Relaxed point defects in Co4Al13 (C2/m)

Each is one defect in a periodic cell, named by the atoms that it adds and removes. Nearby atoms may have rearranged, and its site needn't be the most stable one. Unless it was free, the lattice is the bulk crystal's, which may come from another functional.

One interstitial Be atom (Al78BeCo24), relaxed in r2SCAN with the lattice free:
103
Lattice="-7.507 4.0675 0.0131 3.7722 -8.1431 -11.7426 -7.5146 -12.2166 0.0092" pbc="T T T"
Al -3.719 -12.229 -11.723
Al -1.75 -14.018 -11.482
Al -7.758 -12.227 -11.452
Al -0.224 -8.142 -11.523
Al -9.252 -14.527 -11.442
Al -1.762 -10.436 -11.445
Al -1.741 -5.814 -11.408
Al -2.899 -16.297 -10.803
Al -2.869 -8.131 -10.793
Co -5.406 -16.288 -10.392
Co -5.39 -8.148 -10.372
Co -5.73 -12.227 -10.266
Co 1.766 -8.139 -10.279
Al -7.027 -14.495 -9.753
Al 0.483 -10.404 -9.764
Al 0.479 -5.874 -9.763
Al -4.261 -18.478 -9.743
Al -4.248 -14.104 -9.735
Al -4.243 -10.338 -9.733
Al -7.015 -9.957 -9.745
Al -4.251 -5.951 -9.737
Al -1.961 -12.234 -9.238
Al -1.976 -4.058 -9.19
Co -9.406 -14.014 -9.122
Co -9.396 -10.432 -9.129
Co -1.897 -9.97 -9.119
Co -1.908 -6.318 -9.106
Al -7.85 -12.225 -8.602
Al -0.383 -8.141 -8.635
Al -10.919 -12.221 -8.355
Al -3.389 -8.145 -8.354
Al -5.944 -16.298 -7.9
Al -5.326 -12.216 -7.865
Al -5.929 -8.155 -7.891
Al -5.355 -4.071 -7.857
Al -7.955 -14.491 -7.189
Al -3.236 -13.965 -7.181
Al -3.242 -10.473 -7.162
Al -7.941 -9.956 -7.193
Al -7.943 -6.335 -7.184
Al -0.437 -5.879 -7.195
Al -3.246 -5.819 -7.15
Al -3.247 -2.329 -7.173
Al -9.358 -12.225 -6.194
Al -1.847 -8.14 -6.171
Co -11.698 -12.227 -6.064
Co -7.02 -12.225 -6.089
Co -4.185 -8.148 -6.05
Co -7.025 -4.071 -6.057
Al -5.604 -14.262 -5.889
Al -5.598 -10.182 -5.869
Al -5.601 -6.112 -5.857
Al -5.604 -2.037 -5.861
Co -4.152 -12.231 -5.661
Co -7.022 -8.152 -5.669
Co -4.163 -4.068 -5.656
Co 0.486 -4.065 -5.672
Al -9.345 -8.144 -5.645
Al -1.843 -4.083 -5.639
Al -7.968 -13.924 -4.571
Al -7.971 -10.522 -4.578
Al -10.761 -10.401 -4.562
Al -7.966 -5.804 -4.569
Al -7.969 -2.347 -4.568
Al -3.246 -1.837 -4.571
Al -3.252 -9.946 -4.543
Al -3.251 -6.346 -4.538
Al -5.778 -12.215 -3.894
Al -5.815 -4.083 -3.859
Al -5.299 -8.141 -3.828
Al -5.291 -0.003 -3.843
Al -7.881 -8.157 -3.412
Al -0.36 -4.067 -3.408
Al -10.71 -8.158 -3.115
Al -3.218 -4.073 -3.103
Be -7.906 -12.212 -2.564
Co -9.277 -10.124 -2.6
Co -9.312 -6.312 -2.586
Co -1.796 -5.913 -2.597
Co -1.767 -2.108 -2.61
Al -9.221 -4.08 -2.502
Al -2.721 -0.008 -2.494
Al -6.911 -10.195 -1.962
Al -4.184 -6.33 -1.973
Al -6.961 -5.97 -2.01
Al -11.687 -5.891 -1.956
Al -6.993 -2.201 -1.98
Al -4.286 -1.982 -1.964
Al -11.793 -10.246 -1.946
Al -6.954 2.046 -1.902
Co -13.086 -8.149 -1.466
Co -5.49 -4.083 -1.451
Co -5.788 -0.031 -1.365
Co -5.813 -8.125 -1.345
Al -8.412 -8.139 -0.981
Al -8.412 -0.031 -0.961
Al -9.515 -10.438 -0.259
Al -1.989 -1.779 -0.267
Al -11.041 -8.122 -0.191
Al -9.491 -5.85 -0.247
Al -3.524 -4.1 -0.158
Al -9.491 -2.322 -0.246
Al -7.532 -12.209 -0.004
